Relaxed structures from a DFT study of Cd at the (11-21)[1-100] symmetric tilt grain boundary in hcp Ti

They can include metastable forms and reference structures, such as a clean host or a free molecule. Learned potentials proposed many of the starting structures, and made any amorphous part.

A periodic cell (CdTi107), relaxed in r2SCAN with the first 18 atoms held:
108
Lattice="7.6272 4.865 0 -7.6272 4.865 0 0 0 25.0954" pbc="T T T"
Ti -5.104 5.194 0.187
Ti -0.02 5.194 0.187
Ti 5.065 5.194 0.187
Ti -1.298 2.903 0.936
Ti 3.787 2.903 0.936
Ti 1.244 7.768 0.936
Ti 0.34 0.822 1.793
Ti -2.202 5.687 1.793
Ti 2.883 5.687 1.793
Ti -0.931 3.254 23.303
Ti 4.154 3.254 23.303
Ti 1.611 8.119 23.303
Ti -0.026 0.47 24.159
Ti -2.569 5.335 24.159
Ti 2.516 5.335 24.159
Ti -3.833 2.762 24.909
Ti 1.252 2.762 24.909
Ti -1.291 7.627 24.909
Ti -4.122 3.711 2.431
Ti 0.965 3.715 2.436
Ti -1.578 8.577 2.437
Ti -2.375 1.526 3.157
Ti -4.918 6.387 3.151
Ti 0.167 6.395 3.156
Ti -1.415 4.105 3.903
Ti 3.666 4.097 3.896
Ti 1.126 8.968 3.911
Ti 0.189 1.861 4.477
Ti -2.352 6.723 4.489
Ti 2.737 6.72 4.47
Ti -3.982 4.492 5.178
Ti 1.094 4.492 5.195
Ti 6.179 4.489 5.195
Ti -2.28 2.289 5.928
Ti 2.793 2.289 5.915
Ti 0.251 7.158 5.932
Ti -6.605 5.022 6.637
Ti -1.494 5.017 6.639
Ti 3.583 5.011 6.618
Ti 0.195 2.805 7.348
Ti -2.332 7.672 7.349
Ti 2.757 7.695 7.29
Ti 1.112 5.44 8.018
Ti -3.995 5.454 8.02
Ti 6.168 5.444 8.057
Ti -2.381 3.227 8.668
Ti 2.707 3.19 8.671
Ti 0.162 8.076 8.7
Ti 1.08 0.903 9.42
Ti 3.603 5.823 9.368
Ti -1.482 5.814 9.464
Ti -4.822 3.654 10.027
Ti 0.288 3.612 10.104
Ti 5.274 3.668 10.095
Ti -1.564 1.563 10.767
Ti -4.065 6.365 10.754
Cd 1.119 6.374 10.85
Ti -0.02 9.162 11.541
Ti 2.684 4.141 11.62
Ti -2.546 4.257 11.614
Ti -1.288 6.805 12.235
Ti 1.247 1.969 12.262
Ti 3.823 6.829 12.332
Ti -5.137 4.406 12.774
Ti -0.037 4.353 12.825
Ti 5.124 4.41 12.8
Ti -1.248 1.832 13.543
Ti -3.797 6.694 13.504
Ti 1.369 6.664 13.645
Ti -2.89 3.924 14.333
Ti 2.224 3.922 14.332
Ti -0.289 8.777 14.306
Ti -1.039 5.98 14.932
Ti 1.498 1.135 14.983
Ti 4.037 5.98 14.995
Ti -0.2 3.339 15.719
Ti 4.902 3.316 15.711
Ti 2.36 8.221 15.745
Ti -1.117 0.726 16.409
Ti -3.658 5.608 16.428
Ti 1.429 5.608 16.432
Ti -2.738 2.967 17.03
Ti 2.348 2.976 17.027
Ti -0.2 7.828 17.01
Ti -6.194 5.229 17.771
Ti -1.111 5.226 17.756
Ti 3.983 5.22 17.767
Ti -0.281 2.555 18.472
Ti -2.82 7.419 18.481
Ti 2.262 7.422 18.487
Ti -3.577 4.679 19.155
Ti 1.509 4.677 19.158
Ti 6.594 4.678 19.151
Ti -2.724 2.027 19.915
Ti 2.362 2.027 19.913
Ti -0.179 6.891 19.904
Ti -6.182 4.273 20.631
Ti -1.097 4.273 20.623
Ti 3.987 4.272 20.627
Ti -0.157 1.652 21.181
Ti -2.699 6.516 21.185
Ti 2.384 6.515 21.188
Ti 1.423 3.95 21.94
Ti -3.662 3.95 21.939
Ti -1.12 8.816 21.936
Ti -5.399 6.142 22.664
Ti -0.314 6.142 22.662
Ti 4.771 6.142 22.664

A periodic cell (Ti108), relaxed in r2SCAN with the first 18 atoms held:
108
Lattice="7.6272 4.865 0 -7.6272 4.865 0 0 0 25.0954" pbc="T T T"
Ti -5.104 5.194 0.187
Ti -0.02 5.194 0.187
Ti 5.065 5.194 0.187
Ti -1.298 2.903 0.936
Ti 3.787 2.903 0.936
Ti 1.244 7.768 0.936
Ti 0.34 0.822 1.793
Ti -2.202 5.687 1.793
Ti 2.883 5.687 1.793
Ti -0.931 3.254 23.303
Ti 4.154 3.254 23.303
Ti 1.611 8.119 23.303
Ti -0.026 0.47 24.159
Ti -2.569 5.335 24.159
Ti 2.516 5.335 24.159
Ti -3.833 2.762 24.909
Ti 1.252 2.762 24.909
Ti -1.291 7.627 24.909
Ti -4.141 3.731 2.435
Ti 0.944 3.732 2.435
Ti -1.599 8.597 2.435
Ti -2.401 1.544 3.167
Ti -4.943 6.409 3.167
Ti 0.141 6.409 3.167
Ti -1.428 4.111 3.926
Ti 3.657 4.111 3.926
Ti 1.114 8.976 3.926
Ti 0.156 1.855 4.45
Ti -2.387 6.72 4.45
Ti 2.698 6.72 4.45
Ti -3.99 4.461 5.189
Ti 1.095 4.461 5.189
Ti 6.179 4.461 5.189
Ti -2.275 2.26 5.932
Ti 2.809 2.26 5.932
Ti 0.267 7.125 5.932
Ti -6.661 5.06 6.615
Ti -1.577 5.06 6.615
Ti 3.508 5.06 6.615
Ti 0.138 2.863 7.359
Ti -2.404 7.728 7.359
Ti 2.68 7.728 7.359
Ti -4.004 5.469 8.108
Ti 1.08 5.47 8.108
Ti 6.165 5.469 8.108
Ti -2.429 3.206 8.612
Ti 2.656 3.206 8.612
Ti 0.114 8.071 8.612
Ti 1.092 0.906 9.379
Ti -1.45 5.771 9.379
Ti 3.634 5.771 9.379
Ti -4.789 3.577 10.106
Ti 0.296 3.577 10.107
Ti 5.381 3.577 10.106
Ti -1.679 1.664 10.766
Ti -4.221 6.53 10.766
Ti 0.863 6.53 10.766
Ti -2.571 4.435 11.607
Ti 2.514 4.435 11.606
Ti -0.029 9.3 11.607
Ti 1.234 2.14 12.385
Ti -1.309 7.005 12.385
Ti 3.776 7.005 12.385
Ti -5.123 4.572 12.71
Ti -0.038 4.573 12.71
Ti 5.047 4.572 12.71
Ti -1.3 2.002 13.49
Ti -3.842 6.867 13.49
Ti 1.243 6.867 13.49
Ti -2.95 4.097 14.33
Ti 2.135 4.097 14.33
Ti -0.407 8.962 14.33
Ti 1.567 1.145 14.989
Ti -0.976 6.01 14.989
Ti 4.109 6.01 14.989
Ti -0.179 3.339 15.718
Ti 4.906 3.339 15.717
Ti 2.364 8.204 15.717
Ti -1.158 0.774 16.484
Ti -3.7 5.639 16.484
Ti 1.385 5.639 16.484
Ti -2.733 3.037 16.987
Ti 2.352 3.037 16.987
Ti -0.191 7.902 16.987
Ti -6.218 5.296 17.736
Ti -1.133 5.296 17.737
Ti 3.951 5.296 17.737
Ti -0.306 2.627 18.481
Ti -2.849 7.493 18.481
Ti 2.236 7.493 18.481
Ti -3.547 4.692 19.163
Ti 1.538 4.692 19.163
Ti 6.623 4.692 19.163
Ti -2.719 2.029 19.908
Ti 2.366 2.029 19.907
Ti -0.176 6.894 19.908
Ti -6.201 4.288 20.646
Ti -1.116 4.288 20.646
Ti 3.969 4.287 20.646
Ti -0.157 1.679 21.17
Ti -2.699 6.544 21.17
Ti 2.386 6.544 21.17
Ti -3.673 3.977 21.929
Ti 1.412 3.977 21.929
Ti -1.13 8.842 21.929
Ti -5.412 6.165 22.661
Ti -0.328 6.164 22.661
Ti 4.757 6.164 22.661

A slab (CdTi107, net moment 7.7 μB), relaxed in r2SCAN with the first 18 atoms held:
108
Lattice="7.6272 4.865 0 -7.6272 4.865 0 0 0 37.01" pbc="T T F"
Ti -0.97 3.308 15.317
Ti 4.115 3.308 15.317
Ti 1.572 8.173 15.317
Ti -0.056 0.52 16.17
Ti -2.598 5.385 16.17
Ti 2.486 5.385 16.17
Ti -3.851 2.805 16.9
Ti 1.233 2.805 16.9
Ti -1.309 7.67 16.9
Ti -5.126 5.236 17.321
Ti -0.042 5.236 17.321
Ti 5.043 5.236 17.321
Ti -1.321 2.948 18.048
Ti 3.763 2.948 18.048
Ti 1.221 7.813 18.048
Ti 0.301 0.866 18.909
Ti -2.242 5.731 18.909
Ti 2.843 5.731 18.909
Cd -2.854 4.109 6.245
Ti 2.174 4.146 6.497
Ti -0.419 8.97 6.469
Ti 1.641 1.21 7.09
Ti -0.83 6.113 7.056
Ti 4.27 6.065 7.094
Ti 2.16 8.177 7.625
Ti -0.289 3.339 7.661
Ti 4.805 3.345 7.691
Ti -1.143 0.773 8.508
Ti -3.665 5.622 8.462
Ti 1.41 5.64 8.476
Ti 2.3 2.988 9.042
Ti -2.77 3 9.096
Ti -0.253 7.886 9.073
Ti -6.147 5.215 9.721
Ti -1.077 5.245 9.734
Ti 3.988 5.224 9.733
Ti -0.251 2.594 10.478
Ti -2.818 7.461 10.465
Ti 2.286 7.458 10.465
Ti -3.571 4.74 11.187
Ti 1.519 4.734 11.191
Ti 6.596 4.736 11.211
Ti -2.762 2.062 11.886
Ti 2.324 2.063 11.896
Ti -0.212 6.923 11.897
Ti -6.185 4.301 12.612
Ti -1.102 4.294 12.621
Ti 3.981 4.303 12.626
Ti -0.182 1.675 13.235
Ti -2.723 6.541 13.222
Ti 2.36 6.545 13.224
Ti -3.659 3.959 13.953
Ti 1.424 3.959 13.954
Ti -1.116 8.818 13.958
Ti -5.39 6.155 14.673
Ti -0.308 6.15 14.675
Ti 4.779 6.155 14.673
Ti -4.124 3.715 19.541
Ti 0.961 3.715 19.541
Ti -1.581 8.58 19.541
Ti -2.389 1.531 20.259
Ti -4.932 6.396 20.259
Ti 0.153 6.396 20.259
Ti -1.439 4.102 21.009
Ti 3.646 4.102 21.009
Ti 1.103 8.967 21.009
Ti 0.189 1.873 21.598
Ti -2.353 6.739 21.598
Ti 2.732 6.738 21.598
Ti -4.004 4.512 22.295
Ti 1.081 4.512 22.295
Ti 6.166 4.512 22.295
Ti -2.322 2.292 23.061
Ti 2.763 2.292 23.061
Ti 0.221 7.156 23.061
Ti -6.618 4.999 23.739
Ti -1.533 4.999 23.739
Ti 3.552 4.999 23.739
Ti 0.185 2.799 24.419
Ti -2.358 7.663 24.418
Ti 2.727 7.663 24.418
Ti -4.02 5.408 25.174
Ti 1.065 5.408 25.175
Ti 6.149 5.408 25.175
Ti -2.309 3.202 25.82
Ti 2.775 3.203 25.819
Ti 0.233 8.067 25.819
Ti 1.041 1.021 26.51
Ti -1.5 5.886 26.51
Ti 3.584 5.886 26.511
Ti -4.881 3.655 27.299
Ti 0.205 3.653 27.302
Ti 5.29 3.654 27.299
Ti -1.526 1.454 27.987
Ti -4.069 6.319 27.983
Ti 1.017 6.318 27.987
Ti -2.39 4.11 28.54
Ti 2.697 4.106 28.54
Ti 0.154 8.972 28.538
Ti 1.059 1.804 29.341
Ti -1.486 6.673 29.341
Ti 3.6 6.674 29.339
Ti -4.642 4.466 29.949
Ti 0.446 4.464 29.949
Ti 5.529 4.466 29.948
Ti -1.61 2.545 30.521
Ti 3.479 2.525 30.522
Ti 0.922 7.406 30.524

A slab (CdTi107, net moment 4.6 μB), relaxed in r2SCAN with the first 18 atoms held:
108
Lattice="7.6272 4.865 0 -7.6272 4.865 0 0 0 37.01" pbc="T T F"
Ti -0.97 3.308 15.317
Ti 4.115 3.308 15.317
Ti 1.572 8.173 15.317
Ti -0.056 0.52 16.17
Ti -2.598 5.385 16.17
Ti 2.486 5.385 16.17
Ti -3.851 2.805 16.9
Ti 1.233 2.805 16.9
Ti -1.309 7.67 16.9
Ti -5.126 5.236 17.321
Ti -0.042 5.236 17.321
Ti 5.043 5.236 17.321
Ti -1.321 2.948 18.048
Ti 3.763 2.948 18.048
Ti 1.221 7.813 18.048
Ti 0.301 0.866 18.909
Ti -2.242 5.731 18.909
Ti 2.843 5.731 18.909
Ti 2.322 4.145 6.549
Ti -0.438 8.933 6.491
Ti -0.903 6.058 7.083
Ti 4.365 6.099 7.074
Ti 1.535 1.231 7.154
Ti -0.294 3.361 7.709
Ti 2.213 8.153 7.663
Ti 4.873 3.423 7.753
Ti -3.579 5.597 8.348
Ti -1.125 0.782 8.527
Ti 1.426 5.644 8.464
Ti -2.76 3.025 9.103
Ti 2.327 2.962 9.06
Ti -0.22 7.881 9.06
Ti -6.09 5.188 9.731
Ti 3.983 5.238 9.71
Ti -1.067 5.246 9.755
Ti -0.223 2.566 10.485
Ti -2.82 7.437 10.459
Ti 2.285 7.437 10.482
Ti -3.581 4.745 11.174
Ti 1.526 4.723 11.181
Ti 6.596 4.717 11.204
Ti -2.747 2.059 11.877
Ti 2.328 2.069 11.925
Ti -0.201 6.92 11.91
Ti -6.176 4.301 12.607
Ti -1.089 4.29 12.615
Ti 3.992 4.308 12.617
Ti -0.183 1.666 13.243
Ti -2.717 6.534 13.219
Ti 2.365 6.54 13.231
Ti -3.651 3.955 13.949
Ti 1.428 3.957 13.96
Ti -1.109 8.81 13.962
Ti -5.386 6.146 14.68
Ti -0.306 6.142 14.679
Ti 4.785 6.147 14.674
Ti -4.122 3.713 19.54
Ti 0.964 3.713 19.539
Ti -1.579 8.577 19.538
Ti -2.387 1.528 20.256
Ti -4.93 6.395 20.26
Ti 0.155 6.394 20.262
Ti -1.437 4.097 21.002
Ti 3.649 4.099 21.009
Ti 1.106 8.963 21.008
Ti 0.195 1.874 21.602
Ti -2.349 6.738 21.598
Ti 2.739 6.737 21.602
Ti -4 4.512 22.292
Ti 1.087 4.513 22.293
Ti 6.17 4.512 22.286
Ti -2.318 2.29 23.065
Ti 2.764 2.293 23.069
Ti 0.224 7.157 23.073
Ti -6.611 4.993 23.738
Ti -1.523 4.993 23.722
Ti 3.563 4.994 23.742
Ti 0.19 2.8 24.421
Ti -2.346 7.659 24.41
Ti 2.733 7.66 24.422
Ti -4.004 5.401 25.164
Ti 1.083 5.394 25.176
Ti 6.167 5.396 25.164
Ti -2.283 3.198 25.815
Ti 2.788 3.201 25.838
Ti 0.251 8.057 25.843
Ti 1.056 1.03 26.491
Ti -1.486 5.87 26.474
Ti 3.603 5.9 26.504
Ti 5.302 3.647 27.278
Ti -4.859 3.667 27.313
Ti 0.2 3.671 27.36
Ti -1.536 1.423 27.968
Ti -4.031 6.309 27.965
Ti 1.089 6.327 27.993
Ti 2.76 4.108 28.546
Ti -2.372 4.084 28.55
Ti 0.178 8.986 28.551
Ti -1.376 6.674 29.236
Ti 1.131 1.837 29.276
Ti 3.614 6.653 29.37
Ti 5.553 4.41 29.981
Ti -4.676 4.468 29.99
Ti 0.545 4.483 30.054
Ti -1.45 2.471 30.49
Ti 3.532 2.477 30.538
Ti 0.843 7.324 30.575
Cd -2.166 5.227 31.446

A slab (CdTi108, net moment 7.3 μB), relaxed in r2SCAN with the first 18 atoms held:
109
Lattice="7.6272 4.865 0 -7.6272 4.865 0 0 0 37.01" pbc="T T F"
Ti -0.97 3.308 15.317
Ti 4.115 3.308 15.317
Ti 1.572 8.173 15.317
Ti -0.056 0.52 16.17
Ti -2.598 5.385 16.17
Ti 2.486 5.385 16.17
Ti -3.851 2.805 16.9
Ti 1.233 2.805 16.9
Ti -1.309 7.67 16.9
Ti -5.126 5.236 17.321
Ti -0.042 5.236 17.321
Ti 5.043 5.236 17.321
Ti -1.321 2.948 18.048
Ti 3.763 2.948 18.048
Ti 1.221 7.813 18.048
Ti 0.301 0.866 18.909
Ti -2.242 5.731 18.909
Ti 2.843 5.731 18.909
Ti -2.887 4.081 6.49
Ti 2.196 4.082 6.489
Ti -0.346 8.949 6.49
Ti 1.714 1.145 7.073
Ti -0.828 6.01 7.073
Ti 4.256 6.01 7.073
Ti -0.218 3.353 7.69
Ti 4.866 3.353 7.69
Ti 2.324 8.218 7.69
Ti -1.119 0.781 8.477
Ti -3.662 5.646 8.477
Ti 1.423 5.646 8.477
Ti -2.782 3.006 9.03
Ti 2.303 3.006 9.03
Ti -0.24 7.871 9.029
Ti -6.156 5.227 9.728
Ti -1.071 5.228 9.728
Ti 4.014 5.228 9.728
Ti -0.262 2.584 10.489
Ti -2.804 7.449 10.489
Ti 2.28 7.449 10.489
Ti -3.568 4.724 11.185
Ti 1.517 4.724 11.185
Ti 6.602 4.723 11.185
Ti -2.746 2.06 11.897
Ti 2.338 2.06 11.897
Ti -0.204 6.925 11.897
Ti -6.182 4.305 12.621
Ti -1.097 4.305 12.621
Ti 3.987 4.305 12.621
Ti -0.183 1.675 13.227
Ti -2.725 6.54 13.227
Ti 2.36 6.54 13.227
Ti -3.658 3.957 13.955
Ti 1.427 3.957 13.955
Ti -1.115 8.822 13.955
Ti -5.391 6.151 14.678
Ti -0.306 6.15 14.677
Ti 4.778 6.15 14.678
Ti -4.12 3.712 19.539
Ti 0.964 3.711 19.537
Ti -1.579 8.577 19.539
Ti -2.388 1.529 20.259
Ti -4.93 6.393 20.262
Ti 0.155 6.392 20.256
Ti -1.436 4.097 21.009
Ti 3.649 4.097 21.008
Ti 1.105 8.96 21.001
Ti 0.194 1.872 21.598
Ti -2.346 6.736 21.602
Ti 2.738 6.739 21.602
Ti -3.998 4.512 22.293
Ti 1.085 4.512 22.285
Ti 6.169 4.511 22.292
Ti -2.322 2.292 23.07
Ti 2.766 2.291 23.074
Ti 0.224 7.154 23.065
Ti -6.608 4.991 23.721
Ti -1.522 4.993 23.742
Ti 3.558 4.992 23.738
Ti 0.195 2.792 24.409
Ti -2.353 7.659 24.421
Ti 2.731 7.664 24.421
Ti -4.002 5.392 25.177
Ti 1.083 5.394 25.163
Ti 6.166 5.4 25.164
Ti -2.297 3.2 25.84
Ti 2.795 3.19 25.844
Ti 0.26 8.061 25.815
Ti 1.057 1.003 26.473
Ti -1.482 5.9 26.503
Ti 3.599 5.894 26.49
Ti 0.218 3.644 27.276
Ti 5.311 3.666 27.314
Ti -4.884 3.672 27.362
Ti -1.486 1.442 27.965
Ti -3.993 6.326 27.994
Ti 1.006 6.285 27.967
Ti -2.321 4.107 28.547
Ti 2.721 4.12 28.553
Ti 0.171 8.946 28.552
Ti 1.17 1.806 29.235
Ti 3.678 6.701 29.272
Ti -1.469 6.653 29.37
Ti 0.465 4.404 29.98
Ti 5.488 4.466 29.989
Ti -4.538 4.482 30.056
Ti -1.55 2.471 30.54
Ti 1.099 7.326 30.488
Ti 3.386 2.456 30.577
Cd 0.376 0.351 31.439

A slab (Ti108, net moment 7.5 μB), relaxed in r2SCAN with the first 18 atoms held:
108
Lattice="7.6272 4.865 0 -7.6272 4.865 0 0 0 37.01" pbc="T T F"
Ti -0.97 3.308 15.317
Ti 4.115 3.308 15.317
Ti 1.572 8.173 15.317
Ti -0.056 0.52 16.17
Ti -2.598 5.385 16.17
Ti 2.486 5.385 16.17
Ti -3.851 2.805 16.9
Ti 1.233 2.805 16.9
Ti -1.309 7.67 16.9
Ti -5.126 5.236 17.321
Ti -0.042 5.236 17.321
Ti 5.043 5.236 17.321
Ti -1.321 2.948 18.048
Ti 3.763 2.948 18.048
Ti 1.221 7.813 18.048
Ti 0.301 0.866 18.909
Ti -2.242 5.731 18.909
Ti 2.843 5.731 18.909
Ti -2.896 4.078 6.484
Ti 2.183 4.105 6.487
Ti -0.336 8.936 6.489
Ti 1.717 1.147 7.072
Ti -0.832 6.012 7.072
Ti 4.253 6.011 7.071
Ti -0.223 3.359 7.691
Ti 4.864 3.35 7.686
Ti 2.322 8.218 7.684
Ti -1.119 0.782 8.472
Ti -3.66 5.643 8.478
Ti 1.42 5.651 8.477
Ti -2.784 3.006 9.03
Ti 2.302 3.008 9.024
Ti -0.245 7.873 9.031
Ti -6.155 5.226 9.727
Ti -1.07 5.229 9.732
Ti 4.014 5.227 9.726
Ti -0.263 2.583 10.486
Ti -2.807 7.449 10.488
Ti 2.28 7.448 10.489
Ti -3.569 4.723 11.186
Ti 1.516 4.722 11.184
Ti 6.6 4.725 11.184
Ti -2.747 2.061 11.897
Ti 2.338 2.061 11.895
Ti -0.205 6.927 11.897
Ti -6.182 4.306 12.62
Ti -1.096 4.306 12.62
Ti 3.988 4.306 12.619
Ti -0.183 1.675 13.226
Ti -2.725 6.54 13.226
Ti 2.359 6.54 13.226
Ti -3.657 3.958 13.956
Ti 1.428 3.957 13.955
Ti -1.115 8.823 13.955
Ti -5.391 6.151 14.677
Ti -0.307 6.15 14.677
Ti 4.778 6.15 14.677
Ti -4.123 3.714 19.541
Ti 0.962 3.714 19.541
Ti -1.581 8.579 19.541
Ti -2.389 1.531 20.259
Ti -4.931 6.396 20.259
Ti 0.153 6.396 20.259
Ti -1.439 4.102 21.009
Ti 3.646 4.102 21.009
Ti 1.103 8.967 21.009
Ti 0.19 1.873 21.598
Ti -2.353 6.738 21.598
Ti 2.732 6.738 21.598
Ti -4.004 4.512 22.295
Ti 1.081 4.512 22.295
Ti 6.166 4.512 22.295
Ti -2.321 2.291 23.061
Ti 2.764 2.291 23.061
Ti 0.221 7.156 23.061
Ti -6.617 4.999 23.739
Ti -1.532 4.999 23.739
Ti 3.553 4.999 23.739
Ti 0.185 2.798 24.419
Ti -2.357 7.663 24.419
Ti 2.728 7.663 24.419
Ti -4.02 5.408 25.175
Ti 1.065 5.408 25.175
Ti 6.15 5.408 25.175
Ti -2.309 3.202 25.82
Ti 2.775 3.202 25.819
Ti 0.233 8.067 25.819
Ti 1.042 1.021 26.51
Ti -1.5 5.886 26.51
Ti 3.585 5.886 26.511
Ti -4.88 3.654 27.3
Ti 0.205 3.654 27.301
Ti 5.29 3.654 27.3
Ti -1.525 1.453 27.986
Ti -4.068 6.319 27.985
Ti 1.017 6.318 27.986
Ti -2.389 4.109 28.54
Ti 2.697 4.107 28.54
Ti 0.154 8.972 28.539
Ti 1.059 1.806 29.341
Ti -1.484 6.672 29.341
Ti 3.601 6.673 29.34
Ti -4.641 4.465 29.949
Ti 0.445 4.464 29.949
Ti 5.53 4.465 29.949
Ti -1.611 2.539 30.522
Ti 3.476 2.532 30.522
Ti 0.929 7.402 30.523

A slab (CdTi108, net moment 5.9 μB), relaxed in r2SCAN with the first 18 atoms held:
109
Lattice="7.6272 4.865 0 -7.6272 4.865 0 0 0 37.01" pbc="T T F"
Ti -0.97 3.308 15.317
Ti 4.115 3.308 15.317
Ti 1.572 8.173 15.317
Ti -0.056 0.52 16.17
Ti -2.598 5.385 16.17
Ti 2.486 5.385 16.17
Ti -3.851 2.805 16.9
Ti 1.233 2.805 16.9
Ti -1.309 7.67 16.9
Ti -5.126 5.236 17.321
Ti -0.042 5.236 17.321
Ti 5.043 5.236 17.321
Ti -1.321 2.948 18.048
Ti 3.763 2.948 18.048
Ti 1.221 7.813 18.048
Ti 0.301 0.866 18.909
Ti -2.242 5.731 18.909
Ti 2.843 5.731 18.909
Ti -2.886 4.081 6.49
Ti 2.198 4.081 6.49
Ti -0.344 8.947 6.49
Ti 1.715 1.144 7.073
Ti -0.827 6.009 7.073
Ti 4.258 6.009 7.073
Ti -0.217 3.352 7.691
Ti 4.868 3.352 7.691
Ti 2.326 8.217 7.691
Ti -1.118 0.781 8.477
Ti -3.661 5.646 8.477
Ti 1.424 5.646 8.477
Ti -2.781 3.005 9.03
Ti 2.304 3.005 9.03
Ti -0.238 7.87 9.03
Ti -6.155 5.227 9.728
Ti -1.07 5.227 9.728
Ti 4.015 5.227 9.728
Ti -0.261 2.583 10.489
Ti -2.803 7.448 10.489
Ti 2.281 7.448 10.489
Ti -3.567 4.723 11.185
Ti 1.518 4.723 11.185
Ti 6.602 4.723 11.185
Ti -2.746 2.06 11.897
Ti 2.339 2.06 11.897
Ti -0.203 6.925 11.897
Ti -6.182 4.305 12.621
Ti -1.097 4.305 12.621
Ti 3.988 4.305 12.621
Ti -0.182 1.674 13.227
Ti -2.725 6.539 13.227
Ti 2.36 6.539 13.227
Ti -3.658 3.957 13.955
Ti 1.427 3.957 13.955
Ti -1.115 8.822 13.955
Ti -5.391 6.15 14.678
Ti -0.306 6.15 14.678
Ti 4.779 6.15 14.678
Ti -4.117 3.712 19.537
Ti 0.967 3.71 19.535
Ti -1.576 8.576 19.536
Ti -2.385 1.528 20.261
Ti -4.927 6.392 20.264
Ti 0.158 6.392 20.258
Ti -1.431 4.096 21.006
Ti 3.654 4.096 21.006
Ti 1.111 8.96 20.999
Ti 0.2 1.873 21.599
Ti -2.339 6.737 21.601
Ti 2.744 6.74 21.603
Ti -3.987 4.51 22.292
Ti 1.095 4.511 22.281
Ti 6.179 4.509 22.287
Ti -2.309 2.29 23.073
Ti 2.78 2.29 23.078
Ti 0.236 7.155 23.072
Ti -6.597 4.994 23.715
Ti -1.512 4.994 23.734
Ti 3.566 4.994 23.73
Ti 0.21 2.797 24.413
Ti -2.339 7.665 24.422
Ti 2.742 7.669 24.427
Ti -3.985 5.389 25.182
Ti 1.101 5.396 25.166
Ti 6.185 5.402 25.162
Ti -2.275 3.206 25.834
Ti 2.818 3.186 25.843
Ti 0.279 8.072 25.821
Ti 1.09 1 26.469
Ti -1.457 5.901 26.485
Ti 3.627 5.891 26.467
Ti 0.242 3.64 27.281
Ti 5.338 3.665 27.322
Ti -4.853 3.649 27.402
Ti -1.471 1.433 27.937
Ti 1.01 6.291 27.949
Ti -3.962 6.322 27.994
Ti -2.276 4.096 28.541
Ti 2.744 4.135 28.543
Ti 0.193 8.966 28.571
Ti 1.205 1.83 29.236
Ti 3.727 6.659 29.31
Ti -1.443 6.65 29.372
Ti 0.501 4.425 29.988
Ti 5.519 4.482 30.016
Ti -4.46 4.521 30.065
Ti 1.188 7.337 30.446
Ti -1.48 2.392 30.529
Ti 3.407 2.512 30.561
Cd 0.517 0.34 31.442
